Relaxed crystal structures

Li6Co5(P2O7)4 (P-1), relaxed in r2SCAN+U:
{"group": "P-1", "cell": {"a": 6.29, "b": 8.389, "c": 9.949, "alpha": 107.84, "beta": 90.26, "gamma": 92.75}, "sites": [["Li", "1a", 0, 0, 0], ["Li", "1d", 0.5, 0, 0], ["Li", "2i", 0.4051, 0.8881, 0.3741], ["Li", "2i", 0.4784, 0.3379, 0.8962], ["Co", "1b", 0, 0, 0.5], ["Co", "2i", 0.1412, 0.6189, 0.4411], ["Co", "2i", 0.1904, 0.6148, 0.8569], ["P", "2i", 0.0254, 0.745, 0.179], ["P", "2i", 0.237, 0.9619, 0.7624], ["P", "2i", 0.3117, 0.3192, 0.1875], ["P", "2i", 0.3506, 0.2918, 0.4805], ["O", "2i", 0.0401, 0.0773, 0.832], ["O", "2i", 0.1051, 0.7901, 0.3334], ["O", "2i", 0.1136, 0.4202, 0.2395], ["O", "2i", 0.1637, 0.8657, 0.6118], ["O", "2i", 0.1725, 0.3707, 0.8512], ["O", "2i", 0.1752, 0.4177, 0.5283], ["O", "2i", 0.2033, 0.6923, 0.0765], ["O", "2i", 0.2473, 0.8538, 0.8601], ["O", "2i", 0.2604, 0.1465, 0.0896], ["O", "2i", 0.2795, 0.1113, 0.4683], ["O", "2i", 0.4237, 0.3002, 0.3296], ["O", "2i", 0.4299, 0.0794, 0.7756], ["O", "2i", 0.4552, 0.662, 0.4233], ["O", "2i", 0.4798, 0.4153, 0.1275]]}

Ca2CoSbO6 (P21/c), relaxed in r2SCAN+U:
{"group": "P2_1/n", "cell": {"a": 5.367, "b": 5.544, "c": 7.776, "beta": 89.35}, "sites": [["Ca", "4e", 0.9863, 0.0521, 0.249], ["Co", "2c", 0, 0.5, 0], ["Sb", "2b", 0.5, 0, 0], ["O", "4e", 0.0909, 0.473, 0.2543], ["O", "4e", 0.7072, 0.2967, 0.046], ["O", "4e", 0.706, 0.2991, 0.4525]]}

LiCoPO4 (Pnma), relaxed in r2SCAN+U:
{"group": "Pnma", "cell": {"a": 10.178, "b": 5.925, "c": 4.704}, "sites": [["Li", "4a", 0, 0, 0], ["Co", "4c", 0.2811, 0.25, 0.9796], ["P", "4c", 0.0951, 0.25, 0.416], ["O", "4c", 0.098, 0.25, 0.7393], ["O", "4c", 0.4546, 0.25, 0.2073], ["O", "8d", 0.1662, 0.0441, 0.2781]]}
